Relaxed crystal structures

Mg3B4O (R-3m), relaxed in r2SCAN:
{"group": "R-3m", "cell": {"a": 3.044, "c": 28.604}, "sites": [["Mg", "3a", 0, 0, 0], ["Mg", "6c", 0, 0, 0.1233], ["B", "6c", 0, 0, 0.3946], ["B", "6c", 0, 0, 0.2715], ["O", "3b", 0, 0, 0.5]]}

Mg2B2O (R-3m), relaxed in r2SCAN:
{"group": "R-3m", "cell": {"a": 3.032, "c": 18.012}, "sites": [["Mg", "6c", 0, 0, 0.4024], ["B", "6c", 0, 0, 0.1675], ["O", "3a", 0, 0, 0]]}

Mg2B2O (R-3m), relaxed in LDA:
{"group": "R-3m", "cell": {"a": 2.999, "c": 17.776}, "sites": [["Mg", "6c", 0, 0, 0.4025], ["B", "6c", 0, 0, 0.1674], ["O", "3a", 0, 0, 0]]}

CaMgN2 (R-3m), relaxed in r2SCAN:
{"group": "R-3m", "cell": {"a": 3.558, "c": 29.884}, "sites": [["Ca", "6c", 0, 0, 0.3985], ["Mg", "6c", 0, 0, 0.1385], ["N", "6c", 0, 0, 0.0211], ["N", "6c", 0, 0, 0.2136]]}

Mg7B10O2 (R-3m), relaxed in r2SCAN:
{"group": "R-3m", "cell": {"a": 3.049, "c": 67.494}, "sites": [["Mg", "3a", 0, 0, 0], ["Mg", "6c", 0, 0, 0.3695], ["Mg", "6c", 0, 0, 0.4219], ["Mg", "6c", 0, 0, 0.4738], ["B", "6c", 0, 0, 0.0622], ["B", "6c", 0, 0, 0.2708], ["B", "6c", 0, 0, 0.1146], ["B", "6c", 0, 0, 0.2189], ["B", "6c", 0, 0, 0.1666], ["O", "6c", 0, 0, 0.3156]]}

Mg2B2O (R-3m), relaxed in r2SCAN:
{"group": "R-3m", "cell": {"a": 3.03, "c": 35.911}, "sites": [["Mg", "3a", 0, 0, 0], ["Mg", "6c", 0, 0, 0.4015], ["Mg", "3b", 0, 0, 0.5], ["B", "6c", 0, 0, 0.1173], ["B", "6c", 0, 0, 0.2156], ["O", "6c", 0, 0, 0.2999]]}

Mg3B4O (R3m), relaxed in r2SCAN:
{"group": "R3m", "cell": {"a": 3.072, "c": 58.15}, "sites": [["Mg", "3a", 0, 0, 0], ["Mg", "3a", 0, 0, 0.0635], ["Mg", "3a", 0, 0, 0.1243], ["Mg", "3a", 0, 0, 0.1843], ["Mg", "3a", 0, 0, 0.2426], ["Mg", "3a", 0, 0, 0.6184], ["B", "3a", 0, 0, 0.3668], ["B", "3a", 0, 0, 0.4275], ["B", "3a", 0, 0, 0.4877], ["B", "3a", 0, 0, 0.5484], ["B", "3a", 0, 0, 0.7002], ["B", "3a", 0, 0, 0.7607], ["B", "3a", 0, 0, 0.8213], ["B", "3a", 0, 0, 0.8811], ["O", "3a", 0, 0, 0.935], ["O", "3a", 0, 0, 0.6502]]}

CaMg8B12O3 (P3m1), relaxed in r2SCAN:
{"group": "P3m1", "cell": {"a": 3.074, "c": 28.909}, "sites": [["Ca", "1c", "2/3", "1/3", 0.824], ["Mg", "1a", 0, 0, 0.0002], ["Mg", "1a", 0, 0, 0.1225], ["Mg", "1a", 0, 0, 0.2437], ["Mg", "1a", 0, 0, 0.3655], ["Mg", "1a", 0, 0, 0.4874], ["Mg", "1a", 0, 0, 0.6086], ["Mg", "1a", 0, 0, 0.7308], ["Mg", "1b", "1/3", "2/3", 0.9158], ["B", "1b", "1/3", "2/3", 0.0609], ["B", "1b", "1/3", "2/3", 0.1831], ["B", "1b", "1/3", "2/3", 0.3046], ["B", "1b", "1/3", "2/3", 0.4264], ["B", "1b", "1/3", "2/3", 0.5482], ["B", "1b", "1/3", "2/3", 0.6694], ["B", "1c", "2/3", "1/3", 0.0617], ["B", "1c", "2/3", "1/3", 0.1829], ["B", "1c", "2/3", "1/3", 0.3047], ["B", "1c", "2/3", "1/3", 0.4264], ["B", "1c", "2/3", "1/3", 0.548], ["B", "1c", "2/3", "1/3", 0.6702], ["O", "1b", "1/3", "2/3", 0.7734], ["O", "1a", 0, 0, 0.8746], ["O", "1c", "2/3", "1/3", 0.9572]]}

Mg4B4O (P-3m1), relaxed in r2SCAN:
{"group": "P-3m1", "cell": {"a": 3.067, "c": 12.017}, "sites": [["Mg", "2d", "1/3", "2/3", 0.1032], ["Mg", "2d", "1/3", "2/3", 0.3899], ["B", "2c", 0, 0, 0.2506], ["B", "2d", "1/3", "2/3", 0.7512], ["O", "1a", 0, 0, 0]]}

Mg3B4O (R-3m), relaxed in r2SCAN:
{"group": "R-3m", "cell": {"a": 3.044, "c": 57.01}, "sites": [["Mg", "3a", 0, 0, 0], ["Mg", "6c", 0, 0, 0.3762], ["Mg", "6c", 0, 0, 0.4383], ["Mg", "3b", 0, 0, 0.5], ["B", "6c", 0, 0, 0.0737], ["B", "6c", 0, 0, 0.2592], ["B", "6c", 0, 0, 0.1358], ["B", "6c", 0, 0, 0.1976], ["O", "6c", 0, 0, 0.3123]]}

Mg5B6O2 (R-3m), relaxed in r2SCAN:
{"group": "R-3m", "cell": {"a": 3.038, "c": 46.479}, "sites": [["Mg", "3a", 0, 0, 0], ["Mg", "6c", 0, 0, 0.386], ["Mg", "6c", 0, 0, 0.4623], ["B", "6c", 0, 0, 0.0904], ["B", "6c", 0, 0, 0.2424], ["B", "6c", 0, 0, 0.1668], ["O", "6c", 0, 0, 0.3075]]}

Mg3B4O (P-3m1), relaxed in r2SCAN:
{"group": "P-3m1", "cell": {"a": 3.046, "c": 28.431}, "sites": [["Mg", "2d", "1/3", "2/3", 0.0423], ["Mg", "2c", 0, 0, 0.1283], ["Mg", "2c", 0, 0, 0.2527], ["Mg", "2c", 0, 0, 0.376], ["Mg", "1b", 0, 0, 0.5], ["B", "2d", "1/3", "2/3", 0.19], ["B", "2d", "1/3", "2/3", 0.3144], ["B", "2d", "1/3", "2/3", 0.438], ["B", "2d", "1/3", "2/3", 0.8092], ["B", "2d", "1/3", "2/3", 0.6859], ["B", "2d", "1/3", "2/3", 0.5619], ["O", "1a", 0, 0, 0], ["O", "2d", "1/3", "2/3", 0.9155]]}
